Relaxed structures from a DFT study of the etch step *YF2 + *O + HF(g) + H2O(g) → *YF2-F + *O-H + H2O(g) (HF splitting its H-F bond over YF2 and O, with H2O as the proton's relay) on fluorinated bixbyite Y2O3(111), with 3.1 bridging F per nm²

They can include metastable forms and reference structures, such as a clean host or a free molecule. Learned potentials proposed many of the starting structures, and made any amorphous part.

A slab (F12O66Y48), relaxed in r2SCAN+rVV10 with the first 43 atoms held:
126
Lattice="14.9658 0 0 -7.4829 12.9608 0 0 0 25" pbc="T T F"
F 4.047 0.017 6.001
F 12.923 3.493 6
F 5.474 9.456 6.006
F 0.049 6.609 6.212
F -1.782 9.61 6.212
F 1.732 9.696 6.212
O 3.622 6.319 6.573
O -3.82 6.661 6.574
O 0.197 12.935 6.573
O 10.936 0.109 6.799
O 9.258 3.16 6.781
O 2.113 3.43 6.799
O 5.593 3.358 6.781
O 7.597 6.435 6.781
O 9.4 9.412 6.8
Y -1.973 5.538 7.064
Y 3.67 8.479 7.064
Y -1.698 11.896 7.064
Y 3.773 2.04 7.223
Y 7.346 2.067 7.154
Y 11.31 2.242 7.223
Y 9.499 5.325 7.154
Y 5.602 5.561 7.154
Y 7.366 8.671 7.223
Y 0 8.637 7.348
Y 1.765 5.469 7.401
Y -3.626 8.694 7.401
Y 1.86 11.75 7.402
Y 0.272 2.369 7.498
Y -5.563 11.536 7.499
Y 5.291 12.004 7.497
O 1.866 0.789 7.745
O 13.347 1.215 7.743
O 7.237 10.947 7.746
O 5.519 0.789 8.097
O 11.52 4.381 8.097
O -0.263 4.499 8.07
O 5.409 7.783 8.095
O 3.713 10.479 8.072
O -3.451 10.934 8.072
O -1.658 7.551 8.281
O 1.77 7.746 8.28
O -0.112 10.617 8.281
O 7.582 2.316 9.3
O 5.7 5.233 9.299
O 9.166 5.405 9.3
O 11.039 1.946 9.46
O 3.651 2.423 9.461
O 7.757 8.583 9.46
O 2.037 5.15 9.616
O -4.04 8.617 9.617
O 2.001 12.146 9.617
O 0.25 2.142 9.718
O -5.75 11.669 9.718
O 5.5 12.101 9.717
Y 2.118 0.932 10.097
Y 13.097 1.363 10.096
Y 7.233 10.657 10.097
Y 5.635 1.334 10.188
Y 10.99 4.209 10.188
Y 5.822 7.41 10.187
Y 0.004 4.321 10.298
Y 7.483 4.318 10.347
Y -3.74 10.793 10.299
Y 3.736 10.8 10.299
Y 9.147 1.225 10.458
Y 3.972 4.423 10.457
Y 1.873 7.278 10.51
Y 9.328 7.305 10.457
Y -2.116 7.695 10.509
Y 0.241 10.94 10.51
O -0.241 6.488 10.881
O 1.981 9.505 10.882
O -1.742 9.92 10.882
O 4.03 0.011 10.994
O 12.939 3.48 10.993
O 5.48 9.462 10.993
O 7.21 0.057 11.173
O 11.308 6.212 11.172
O 3.928 6.684 11.172
O 5.791 3.223 11.374
O 9.277 3.4 11.375
O 7.38 6.331 11.374
O 13.191 0.876 12.328
O 1.649 1.095 12.328
O 7.608 10.982 12.328
O 9.558 0.853 12.548
O 0.274 4.139 12.52
O 3.444 4.252 12.546
O 9.445 7.848 12.547
O -4.034 10.651 12.52
O 3.761 11.125 12.52
O 1.626 7.44 12.841
O -1.851 7.828 12.84
O 0.223 10.645 12.84
Y -0.244 6.258 13.11
Y 2.183 9.619 13.112
Y -1.942 10.038 13.111
Y -1.758 3.161 13.201
Y 5.621 9.854 13.2
Y -3.864 12.898 13.201
Y 7.482 12.958 13.256
Y 3.646 6.399 13.403
Y -3.763 6.599 13.402
Y 0.115 12.915 13.403
Y 11.308 0.151 13.549
Y 1.963 3.087 13.549
Y 9.364 3.066 13.525
Y 5.459 3.314 13.525
Y 7.625 6.572 13.525
Y 9.178 9.714 13.549
O -2.095 5.204 13.808
O 4.02 8.542 13.808
O -1.928 12.167 13.809
O 7.364 2.189 13.887
O 9.384 5.279 13.887
O 5.699 5.484 13.886
O 3.807 1.964 14.058
O 11.359 2.31 14.058
O 7.282 8.678 14.057
F -0.054 2.03 14.398
F 5.749 11.895 14.399
F -5.696 11.989 14.399
F 1.962 5.18 14.584
F -3.973 8.672 14.582
F 2.016 12.056 14.58

A slab (F13H3O67Y48), relaxed in r2SCAN+rVV10 with the first 43 atoms held:
131
Lattice="14.9658 0 0 -7.4829 12.9608 0 0 0 25" pbc="T T F"
F 4.047 0.017 6.001
F 12.923 3.493 6
F 5.474 9.456 6.006
F 0.049 6.609 6.212
F -1.782 9.61 6.212
F 1.732 9.696 6.212
O 3.622 6.319 6.573
O -3.82 6.661 6.574
O 0.197 12.935 6.573
O 10.936 0.109 6.799
O 9.258 3.16 6.781
O 2.113 3.43 6.799
O 5.593 3.358 6.781
O 7.597 6.435 6.781
O 9.4 9.412 6.8
Y -1.973 5.538 7.064
Y 3.67 8.479 7.064
Y -1.698 11.896 7.064
Y 3.773 2.04 7.223
Y 7.346 2.067 7.154
Y 11.31 2.242 7.223
Y 9.499 5.325 7.154
Y 5.602 5.561 7.154
Y 7.366 8.671 7.223
Y 0 8.637 7.348
Y 1.765 5.469 7.401
Y -3.626 8.694 7.401
Y 1.86 11.75 7.402
Y 0.272 2.369 7.498
Y -5.563 11.536 7.499
Y 5.291 12.004 7.497
O 1.866 0.789 7.745
O 13.347 1.215 7.743
O 7.237 10.947 7.746
O 5.519 0.789 8.097
O 11.52 4.381 8.097
O -0.263 4.499 8.07
O 5.409 7.783 8.095
O 3.713 10.479 8.072
O -3.451 10.934 8.072
O -1.658 7.551 8.281
O 1.77 7.746 8.28
O -0.112 10.617 8.281
O 7.57 2.318 9.306
O 5.675 5.218 9.307
O 9.156 5.39 9.296
O 7.761 8.583 9.449
O 11.04 1.947 9.463
O 3.648 2.433 9.481
O 2.041 5.144 9.633
O -4.046 8.614 9.605
O 2 12.148 9.616
O 0.256 2.149 9.724
O -5.749 11.66 9.711
O 5.501 12.102 9.715
Y 2.119 0.919 10.077
Y 13.099 1.366 10.097
Y 7.233 10.654 10.086
Y 5.626 1.34 10.192
Y 10.989 4.205 10.189
Y 5.831 7.411 10.175
Y 0.009 4.335 10.316
Y -3.739 10.779 10.291
Y 3.735 10.799 10.298
Y 7.471 4.318 10.352
Y 9.326 7.298 10.44
Y 9.142 1.227 10.458
Y 3.96 4.436 10.522
Y 1.878 7.27 10.525
Y -2.127 7.694 10.492
Y 0.245 10.942 10.505
O -0.246 6.51 10.855
O 1.983 9.498 10.89
O -1.734 9.921 10.868
O 12.951 3.486 11.004
O 5.481 9.463 10.984
O -3.451 12.95 10.974
O 7.206 0.06 11.174
O 11.297 6.207 11.154
O 3.956 6.693 11.156
O 5.76 3.235 11.402
O 9.269 3.399 11.375
O 7.386 6.332 11.36
O 13.18 0.867 12.317
O 1.639 1.037 12.3
O 7.611 10.968 12.313
O 9.552 0.859 12.548
O 9.44 7.848 12.525
O -4.02 10.617 12.517
O 3.755 11.137 12.51
O 0.301 4.179 12.582
O 3.379 4.333 12.681
O -1.91 7.84 12.811
O 0.232 10.645 12.829
O 1.668 7.394 12.856
Y -0.311 6.321 13.116
Y 2.184 9.614 13.116
Y -1.916 10.034 13.096
Y -1.753 3.17 13.212
Y 5.638 9.883 13.185
Y -3.85 12.846 13.177
Y 7.462 12.929 13.243
Y 3.784 6.493 13.405
Y -3.788 6.597 13.393
Y 0.115 12.916 13.404
Y 11.303 0.155 13.545
Y 1.949 2.938 13.503
Y 9.364 3.064 13.526
Y 7.654 6.581 13.511
Y 5.463 3.315 13.553
Y 9.18 9.702 13.551
O -2.129 5.205 13.802
O 4.042 8.611 13.816
O -1.918 12.145 13.812
O 7.363 2.188 13.898
O 9.388 5.272 13.884
O 5.764 5.49 13.862
O 3.846 1.906 13.965
O 7.281 8.682 14.047
O 11.361 2.312 14.057
F -0.081 1.971 14.363
F 5.746 11.896 14.399
F -5.699 11.972 14.383
F -4.046 8.616 14.621
F 2.011 12.06 14.578
F 2.753 5.999 15.42
O 0.23 6.835 15.426
F 1.812 3.937 15.542
H 2.296 4.904 15.548
H 1.187 6.682 15.574
H -0.237 6.367 16.125

A slab (F13H3O67Y48), relaxed in r2SCAN+rVV10 with the first 43 atoms held:
131
Lattice="14.9658 0 0 -7.4829 12.9608 0 0 0 25" pbc="T T F"
F 4.047 0.017 6.001
F 12.923 3.493 6
F 5.474 9.456 6.006
F 0.049 6.609 6.212
F -1.782 9.61 6.212
F 1.732 9.696 6.212
O 3.622 6.319 6.573
O -3.82 6.661 6.574
O 0.197 12.935 6.573
O 10.936 0.109 6.799
O 9.258 3.16 6.781
O 2.113 3.43 6.799
O 5.593 3.358 6.781
O 7.597 6.435 6.781
O 9.4 9.412 6.8
Y -1.973 5.538 7.064
Y 3.67 8.479 7.064
Y -1.698 11.896 7.064
Y 3.773 2.04 7.223
Y 7.346 2.067 7.154
Y 11.31 2.242 7.223
Y 9.499 5.325 7.154
Y 5.602 5.561 7.154
Y 7.366 8.671 7.223
Y 0 8.637 7.348
Y 1.765 5.469 7.401
Y -3.626 8.694 7.401
Y 1.86 11.75 7.402
Y 0.272 2.369 7.498
Y -5.563 11.536 7.499
Y 5.291 12.004 7.497
O 1.866 0.789 7.745
O 13.347 1.215 7.743
O 7.237 10.947 7.746
O 5.519 0.789 8.097
O 11.52 4.381 8.097
O -0.263 4.499 8.07
O 5.409 7.783 8.095
O 3.713 10.479 8.072
O -3.451 10.934 8.072
O -1.658 7.551 8.281
O 1.77 7.746 8.28
O -0.112 10.617 8.281
O 7.577 2.323 9.302
O 5.673 5.226 9.308
O 9.167 5.4 9.301
O 7.756 8.569 9.448
O 11.036 1.957 9.462
O 3.65 2.429 9.474
O 2.034 5.152 9.63
O -4.033 8.597 9.616
O 1.998 12.171 9.606
O 0.247 2.143 9.723
O -5.751 11.657 9.717
O 5.511 12.109 9.712
Y 2.124 0.927 10.103
Y 13.093 1.37 10.086
Y 7.229 10.639 10.076
Y 5.623 1.346 10.191
Y 10.992 4.205 10.193
Y 5.81 7.4 10.184
Y 0.017 4.314 10.326
Y 7.468 4.32 10.347
Y -3.741 10.777 10.299
Y 3.737 10.816 10.286
Y 9.318 7.302 10.436
Y 9.141 1.236 10.464
Y 3.949 4.425 10.52
Y 1.882 7.311 10.494
Y -2.099 7.679 10.517
Y 0.239 10.958 10.497
O -0.221 6.479 10.901
O 1.983 9.551 10.851
O -1.732 9.897 10.875
O 12.936 3.483 11.034
O 5.464 9.455 10.973
O -3.441 12.945 10.976
O 7.211 0.078 11.176
O 11.312 6.207 11.2
O 3.922 6.693 11.178
O 5.78 3.237 11.389
O 9.273 3.409 11.379
O 7.375 6.331 11.372
O 13.159 0.874 12.307
O 1.658 1.041 12.311
O 7.614 10.904 12.289
O 9.428 7.854 12.525
O -4.021 10.607 12.521
O 3.782 11.151 12.494
O 9.561 0.868 12.563
O 0.231 4.13 12.583
O 3.42 4.294 12.639
O 1.616 7.558 12.752
O 0.217 10.672 12.812
O -1.846 7.795 12.875
Y -0.109 6.287 13.133
Y 2.185 9.688 13.102
Y -1.915 10.033 13.098
Y -1.706 3.044 13.231
Y 5.615 9.84 13.184
Y -3.864 12.885 13.188
Y 7.492 12.889 13.178
Y 3.624 6.445 13.411
Y -3.847 6.687 13.381
Y 0.095 12.929 13.398
Y 11.31 0.144 13.547
Y 9.366 3.071 13.526
Y 5.444 3.335 13.54
Y 7.599 6.568 13.529
Y 9.157 9.716 13.548
Y 1.941 3.059 13.712
O 3.996 8.586 13.821
O -1.922 12.145 13.809
O 7.373 2.208 13.892
O 9.395 5.297 13.892
O 5.685 5.523 13.897
O 3.858 1.926 13.982
O -2.134 5.247 13.991
O 11.373 2.319 14.089
O 7.27 8.666 14.057
F -0.126 1.81 14.284
F 1.742 5.564 14.423
F -5.714 11.949 14.365
F 5.756 11.871 14.365
F 2.026 11.99 14.54
F -4.059 8.624 14.622
H -1.999 4.94 14.907
F 1.46 3.24 15.768
O -1.051 3.712 15.832
H -0.06 3.538 15.904
H -1.472 3.061 16.398

A slab (F13HO66Y48), relaxed in r2SCAN+rVV10 with the first 43 atoms held:
128
Lattice="14.9658 0 0 -7.4829 12.9608 0 0 0 25" pbc="T T F"
F 4.047 0.017 6.001
F 12.923 3.493 6
F 5.474 9.456 6.006
F 0.049 6.609 6.212
F -1.782 9.61 6.212
F 1.732 9.696 6.212
O 3.622 6.319 6.573
O -3.82 6.661 6.574
O 0.197 12.935 6.573
O 10.936 0.109 6.799
O 9.258 3.16 6.781
O 2.113 3.43 6.799
O 5.593 3.358 6.781
O 7.597 6.435 6.781
O 9.4 9.412 6.8
Y -1.974 5.538 7.064
Y 3.67 8.48 7.064
Y -1.698 11.896 7.064
Y 3.773 2.04 7.223
Y 7.346 2.067 7.154
Y 11.31 2.242 7.223
Y 9.499 5.325 7.154
Y 5.602 5.561 7.154
Y 7.366 8.671 7.223
Y 0 8.638 7.348
Y 1.764 5.469 7.401
Y -3.626 8.694 7.401
Y 1.86 11.75 7.402
Y 0.272 2.369 7.498
Y -5.563 11.536 7.499
Y 5.291 12.004 7.497
O 1.866 0.789 7.745
O 13.347 1.215 7.743
O 7.237 10.947 7.746
O 5.519 0.789 8.097
O 11.52 4.381 8.097
O -0.263 4.499 8.07
O 5.409 7.783 8.095
O 3.713 10.479 8.072
O -3.451 10.934 8.072
O -1.658 7.552 8.281
O 1.77 7.746 8.28
O -0.112 10.617 8.281
O 7.568 2.327 9.306
O 5.698 5.232 9.3
O 9.164 5.395 9.295
O 11.031 1.947 9.46
O 3.65 2.413 9.455
O 7.756 8.596 9.454
O 2.033 5.146 9.605
O -4.024 8.619 9.608
O 2.001 12.154 9.62
O 0.246 2.131 9.72
O -5.745 11.669 9.725
O 5.495 12.101 9.72
Y 2.113 0.944 10.11
Y 13.091 1.364 10.095
Y 7.233 10.661 10.102
Y 5.635 1.349 10.189
Y 10.984 4.212 10.187
Y 5.81 7.406 10.196
Y 0.006 4.311 10.302
Y -3.732 10.772 10.272
Y 3.734 10.804 10.302
Y 7.469 4.327 10.364
Y 3.959 4.416 10.443
Y 9.333 7.309 10.427
Y 9.139 1.237 10.455
Y 1.879 7.263 10.514
Y -2.098 7.684 10.512
Y 0.249 10.952 10.508
O -0.237 6.471 10.884
O 1.978 9.505 10.871
O -1.727 9.92 10.885
O 12.931 3.478 10.983
O 5.473 9.465 11.006
O -3.449 12.953 10.971
O 7.201 0.065 11.173
O 11.314 6.219 11.161
O 3.926 6.652 11.196
O 7.416 6.361 11.325
O 5.76 3.232 11.409
O 9.267 3.407 11.38
O 13.189 0.886 12.332
O 7.607 11.005 12.332
O 1.707 1.1 12.384
O 9.528 0.874 12.548
O 0.257 4.08 12.513
O 3.355 4.168 12.494
O 9.452 7.87 12.517
O -4.024 10.63 12.511
O 3.735 11.122 12.541
O 1.641 7.437 12.806
O -1.847 7.84 12.855
O 0.24 10.67 12.86
Y -0.236 6.229 13.137
Y 2.178 9.576 13.092
Y -1.903 10.036 13.103
Y -3.91 12.781 13.113
Y -1.779 3.156 13.191
Y 5.607 9.858 13.212
Y 0.004 0.026 13.263
Y -3.755 6.607 13.394
Y 0.093 12.957 13.408
Y 9.335 3.082 13.531
Y 3.639 6.362 13.466
Y 7.675 6.617 13.473
Y 11.278 0.164 13.56
Y 5.407 3.458 13.576
Y 9.165 9.714 13.553
Y 1.908 3.261 13.715
O 5.768 5.572 13.665
O -2.111 5.199 13.788
O 4.018 8.513 13.823
O -1.955 12.184 13.803
O 7.295 2.247 13.912
O 9.397 5.29 13.874
O 11.332 2.319 14.054
O 7.285 8.702 14.059
O 3.768 1.796 14.282
F -0.067 2.043 14.434
F 5.741 11.91 14.397
F -5.696 11.96 14.407
F 1.407 5.353 14.522
F -4.026 8.649 14.604
F 1.977 12.212 14.647
F 3.712 4.332 14.993
H 4.003 1.717 15.212

A slab (F13HO66Y48), relaxed in r2SCAN+rVV10 with the first 43 atoms held:
128
Lattice="14.9658 0 0 -7.4829 12.9608 0 0 0 25" pbc="T T F"
F 4.047 0.017 6.001
F 12.923 3.493 6
F 5.474 9.456 6.006
F 0.049 6.609 6.212
F -1.782 9.61 6.212
F 1.732 9.696 6.212
O 3.622 6.319 6.573
O -3.82 6.661 6.574
O 0.197 12.935 6.573
O 10.936 0.109 6.799
O 9.258 3.16 6.781
O 2.113 3.43 6.799
O 5.593 3.358 6.781
O 7.597 6.435 6.781
O 9.4 9.412 6.8
Y -1.973 5.538 7.064
Y 3.67 8.479 7.064
Y -1.698 11.896 7.064
Y 3.773 2.04 7.223
Y 7.346 2.067 7.154
Y 11.31 2.242 7.223
Y 9.499 5.325 7.154
Y 5.602 5.561 7.154
Y 7.366 8.671 7.223
Y 0 8.637 7.348
Y 1.765 5.469 7.401
Y -3.626 8.694 7.401
Y 1.86 11.75 7.402
Y 0.272 2.369 7.498
Y -5.563 11.536 7.499
Y 5.291 12.004 7.497
O 1.866 0.789 7.745
O 13.347 1.215 7.743
O 7.237 10.947 7.746
O 5.519 0.789 8.097
O 11.52 4.381 8.097
O -0.263 4.499 8.07
O 5.409 7.783 8.095
O 3.713 10.479 8.072
O -3.451 10.934 8.072
O -1.658 7.551 8.281
O 1.77 7.746 8.28
O -0.112 10.617 8.281
O 7.573 2.322 9.3
O 5.667 5.224 9.311
O 9.161 5.408 9.296
O 11.031 1.948 9.457
O 3.651 2.424 9.478
O 7.754 8.581 9.46
O 2.041 5.147 9.63
O -4.038 8.613 9.613
O 1.997 12.159 9.61
O 0.252 2.137 9.724
O -5.746 11.672 9.722
O 5.504 12.101 9.71
Y 2.114 0.939 10.112
Y 13.092 1.364 10.091
Y 7.233 10.657 10.098
Y 5.636 1.343 10.183
Y 10.986 4.211 10.184
Y 5.813 7.407 10.19
Y 0.001 4.323 10.305
Y 7.478 4.327 10.334
Y -3.736 10.775 10.281
Y 3.736 10.81 10.293
Y 9.143 1.232 10.459
Y 3.953 4.418 10.516
Y 1.867 7.295 10.51
Y 9.329 7.307 10.455
Y -2.103 7.681 10.516
Y 0.24 10.949 10.502
O -0.231 6.483 10.887
O 1.982 9.532 10.863
O -1.739 9.913 10.875
O 4.036 0 10.986
O 12.932 3.482 10.975
O 5.476 9.458 10.992
O 7.203 0.068 11.171
O 11.307 6.213 11.17
O 3.921 6.666 11.197
O 5.794 3.232 11.393
O 9.268 3.406 11.37
O 7.379 6.333 11.369
O 13.176 0.862 12.304
O 7.61 10.987 12.324
O 1.703 1.098 12.387
O 9.547 0.853 12.549
O 0.246 4.126 12.523
O 9.444 7.854 12.542
O -4.031 10.64 12.509
O 3.773 11.138 12.506
O 3.474 4.211 12.665
O 1.626 7.515 12.787
O -1.839 7.825 12.842
O 0.215 10.661 12.825
Y -0.202 6.248 13.145
Y 2.182 9.659 13.108
Y -1.922 10.02 13.104
Y -3.88 12.803 13.149
Y -1.788 3.173 13.189
Y 5.621 9.866 13.198
Y -0.006 0.012 13.26
Y 3.613 6.443 13.412
Y -3.747 6.605 13.403
Y 0.106 12.922 13.396
Y 11.31 0.155 13.543
Y 9.366 3.077 13.523
Y 5.518 3.402 13.527
Y 7.644 6.596 13.519
Y 9.169 9.714 13.555
Y 1.862 3.144 13.686
O -2.092 5.216 13.803
O 4.013 8.566 13.817
O -1.935 12.156 13.793
O 7.367 2.211 13.892
O 9.389 5.287 13.882
O 5.717 5.532 13.886
O 11.343 2.311 14.05
O 7.283 8.692 14.059
O 3.973 1.861 14.194
F -0.186 2.008 14.345
F 1.725 5.424 14.426
F 5.749 11.899 14.392
F -5.69 11.963 14.388
F 2.014 12.014 14.547
F -3.969 8.681 14.572
H 3.609 1.983 15.097
F 2.22 2.851 15.729
